Relaxed surfaces of CuTeBa2ScO3 (P4/nmm)

Miller indices refer to the conventional cell with roughly a = 4.2 Å, c = 17.4 Å. A slab's termination, or an adsorbate's site, needn't be the most stable one. Unless it was free, the lattice is the bulk crystal's, which may come from another functional.

A (001) slab (4 Ba, 2 Cu, 6 O, 2 Sc and 2 Te atoms), relaxed in r2SCAN+D3(BJ):
16
Lattice="4.2078 0 0 0 4.2078 0 0 0 30.4272" pbc="T T F"
O 1.052 1.052 7.908
Ba 3.156 3.156 8.135
Sc 1.052 1.052 9.829
O 3.156 1.052 10.136
O 1.052 3.156 10.136
Ba 3.156 3.156 11.87
Te 1.052 1.052 13.639
Cu 3.156 1.052 15.214
Cu 1.052 3.156 15.214
Te 3.156 3.156 16.788
Ba 1.052 1.052 18.558
O 3.156 1.052 20.291
O 1.052 3.156 20.291
Sc 3.156 3.156 20.598
Ba 1.052 1.052 22.292
O 3.156 3.156 22.519

A (102) slab (12 Ba, 6 Cu, 18 O, 6 Sc and 6 Te atoms), relaxed in r2SCAN+D3(BJ) with the first 22 atoms held:
48
Lattice="4.2078 0 0 0 18.9651 0 0 0 28.2859" pbc="T T F"
Ba 1.052 11.774 11.72
Sc 1.052 2.467 11.806
O 3.156 7.276 11.84
O 1.052 4.22 12.675
Sc 3.156 9.03 12.709
O 1.052 9.304 12.844
Ba 3.156 18.687 12.795
Cu 3.156 14.764 13.2
O 1.052 1.259 13.556
Ba 1.052 6.56 13.834
Te 1.052 16.171 13.897
Te 3.156 12.423 14.389
Ba 3.156 3.069 14.452
O 3.156 8.37 14.73
Cu 1.052 13.83 15.086
O 3.156 0.325 15.442
Ba 1.052 9.907 15.491
Sc 1.052 0.599 15.577
O 3.156 5.409 15.611
O 1.052 2.353 16.446
Sc 3.156 7.163 16.479
Ba 3.156 16.82 16.566
O 3.156 4.126 7.943
Sc 1.052 4.48 8.276
Ba 3.156 1.691 8.993
O 1.052 6.016 9.382
O 1.052 3.094 9.731
Te 1.052 18.128 9.912
Cu 3.156 16.718 10.117
Ba 1.052 8.432 10.216
Te 3.156 14.254 10.508
Ba 3.156 4.987 10.791
O 3.156 10.078 10.962
Cu 1.052 15.625 11.313
O 3.156 2.213 11.624
O 1.052 7.416 16.662
Cu 3.156 12.969 16.973
O 1.052 18.516 17.324
Ba 1.052 4.642 17.495
Te 1.052 14.34 17.778
Ba 3.156 1.197 18.07
Cu 1.052 11.876 18.169
Te 3.156 10.466 18.374
O 3.156 6.535 18.555
O 3.156 3.613 18.904
Ba 1.052 7.938 19.293
Sc 3.156 5.149 20.01
O 1.052 5.503 20.342

A (101) slab (12 Ba, 6 Cu, 18 O, 6 Sc and 6 Te atoms), relaxed in r2SCAN+D3(BJ):
48
Lattice="4.2078 0 0 0 17.5088 0 0 0 27.6678" pbc="T T F"
Te 3.156 15.428 7.93
O 3.156 4.73 8.008
Sc 1.052 5.112 8.262
Cu 1.052 16.306 9.021
O 1.052 6.833 9.085
Ba 3.156 2.469 9.428
Ba 1.052 9.361 9.352
O 3.156 11.224 9.591
Ba 1.052 13 9.679
O 1.052 3.974 9.901
Cu 3.156 16.193 10.448
Ba 3.156 6.146 10.638
Te 1.052 0.253 11.139
O 3.156 8.707 11.19
Sc 3.156 10.663 11.573
O 1.052 10.888 11.63
O 3.156 3.557 11.928
Sc 1.052 3.817 12.068
Te 3.156 14.257 12.267
O 1.052 5.731 12.6
Cu 1.052 15.72 12.968
Ba 1.052 8.424 13.203
Ba 3.156 1.34 13.609
O 3.156 10.46 13.706
O 1.052 3.004 13.961
Ba 1.052 12.124 14.059
Ba 3.156 5.04 14.465
Cu 3.156 15.253 14.7
O 3.156 7.733 15.068
Te 1.052 16.715 15.401
Sc 3.156 9.647 15.6
O 1.052 9.907 15.739
O 3.156 2.576 16.037
Sc 1.052 2.801 16.095
O 1.052 4.757 16.478
Te 3.156 13.21 16.529
Ba 1.052 7.317 17.03
Cu 1.052 14.779 17.22
O 3.156 9.49 17.767
Ba 3.156 0.464 17.988
O 1.052 2.24 18.077
Ba 1.052 10.995 18.24
Ba 3.156 4.102 18.316
O 3.156 6.631 18.583
Cu 3.156 14.666 18.647
Sc 3.156 8.352 19.406
O 1.052 8.733 19.66
Te 1.052 15.545 19.738

A (203) slab (24 Ba, 12 Cu, 36 O, 12 Sc and 12 Te atoms), relaxed in r2SCAN+D3(BJ) with the first 46 atoms held:
96
Lattice="4.2078 0 0 0 36.2595 0 0 0 30.0335" pbc="T T F"
Sc 3.156 9.812 12.166
O 1.052 10.098 12.272
O 3.156 28.228 12.272
Ba 3.156 22.927 12.548
O 1.052 5.025 12.632
Te 1.052 17.038 12.605
Ba 1.052 29.836 12.869
Ba 3.156 0.564 13.22
Ba 1.052 7.473 13.541
Te 3.156 13.362 13.484
O 3.156 25.375 13.457
O 1.052 2.172 13.817
O 3.156 20.301 13.817
Sc 1.052 20.588 13.923
Cu 1.052 14.834 14.031
Cu 3.156 32.963 14.031
Sc 3.156 27.209 14.138
O 3.156 9.366 14.244
O 1.052 27.496 14.244
Ba 3.156 4.065 14.52
O 1.052 22.422 14.605
Te 1.052 34.435 14.577
Ba 1.052 10.974 14.841
Ba 3.156 17.961 15.192
O 3.156 6.513 15.429
Ba 1.052 24.87 15.514
Te 3.156 30.759 15.456
O 3.156 1.439 15.789
O 1.052 19.569 15.789
Sc 1.052 1.726 15.896
Cu 3.156 14.101 16.003
Cu 1.052 32.231 16.003
Sc 3.156 8.347 16.11
O 1.052 8.634 16.217
O 3.156 26.763 16.217
Te 1.052 15.573 16.549
Ba 3.156 21.462 16.492
O 1.052 3.56 16.577
Ba 1.052 28.371 16.814
Ba 3.156 35.359 17.164
Te 3.156 11.897 17.429
O 3.156 23.91 17.401
Ba 1.052 6.008 17.486
O 1.052 0.707 17.761
O 3.156 18.836 17.761
Sc 1.052 19.123 17.868
O 3.156 4.435 7.951
Sc 1.052 4.814 8.248
Ba 3.156 2.115 9.233
O 1.052 6.457 9.195
Te 3.156 15.013 9.245
O 1.052 3.588 9.834
Ba 1.052 8.911 9.769
O 3.156 21.751 9.897
Sc 1.052 22.134 10.164
O 3.156 10.657 10.285
Cu 1.052 15.785 10.396
Te 1.052 35.986 10.423
Ba 3.156 5.564 10.709
Ba 1.052 12.429 10.701
Cu 3.156 34.6 10.766
O 1.052 23.801 11.086
Ba 3.156 19.393 11.168
Te 3.156 32.193 11.399
O 3.156 7.957 11.55
Ba 1.052 26.344 11.73
O 3.156 2.911 11.812
O 1.052 20.908 11.767
Cu 3.156 15.439 11.86
Sc 1.052 3.161 11.969
Cu 1.052 33.623 12.074
Cu 3.156 31.571 17.959
Sc 3.156 25.774 18.065
Cu 1.052 13.496 18.174
O 1.052 26.024 18.221
Ba 3.156 2.591 18.303
O 3.156 8.027 18.267
O 1.052 20.978 18.484
Te 1.052 33.002 18.635
O 3.156 5.134 18.948
Ba 1.052 9.542 18.865
Ba 3.156 16.506 19.333
Ba 1.052 23.371 19.324
Cu 1.052 30.595 19.267
Cu 3.156 13.15 19.637
Te 3.156 29.208 19.61
O 1.052 18.278 19.748
Sc 3.156 6.801 19.869
O 1.052 7.184 20.137
O 3.156 25.347 20.2
Ba 3.156 20.024 20.265
Te 1.052 13.922 20.788
O 3.156 22.478 20.838
Ba 1.052 26.82 20.8
Sc 3.156 24.121 21.785
O 1.052 24.5 22.083

A (001) slab (8 Ba, 4 Cu, 12 O, 4 Sc and 4 Te atoms), relaxed in r2SCAN+D3(BJ) with the first 18 atoms held:
32
Lattice="4.2078 0 0 0 4.2078 0 0 0 47.4228" pbc="T T F"
Cu 3.156 1.052 15.214
Cu 1.052 3.156 15.214
Te 3.156 3.156 16.783
Ba 1.052 1.052 18.55
O 3.156 1.052 20.265
O 1.052 3.156 20.265
Sc 3.156 3.156 20.57
Ba 1.052 1.052 22.284
O 3.156 3.156 22.527
O 1.052 1.052 24.896
Ba 3.156 3.156 25.139
Sc 1.052 1.052 26.852
O 3.156 1.052 27.158
O 1.052 3.156 27.158
Ba 3.156 3.156 28.873
Te 1.052 1.052 30.639
Cu 3.156 1.052 32.209
Cu 1.052 3.156 32.209
O 1.052 1.052 7.912
Ba 3.156 3.156 8.136
Sc 1.052 1.052 9.832
O 3.156 1.052 10.139
O 1.052 3.156 10.139
Ba 3.156 3.156 11.872
Te 1.052 1.052 13.636
Te 3.156 3.156 33.787
Ba 1.052 1.052 35.551
O 3.156 1.052 37.284
O 1.052 3.156 37.284
Sc 3.156 3.156 37.59
Ba 1.052 1.052 39.287
O 3.156 3.156 39.511
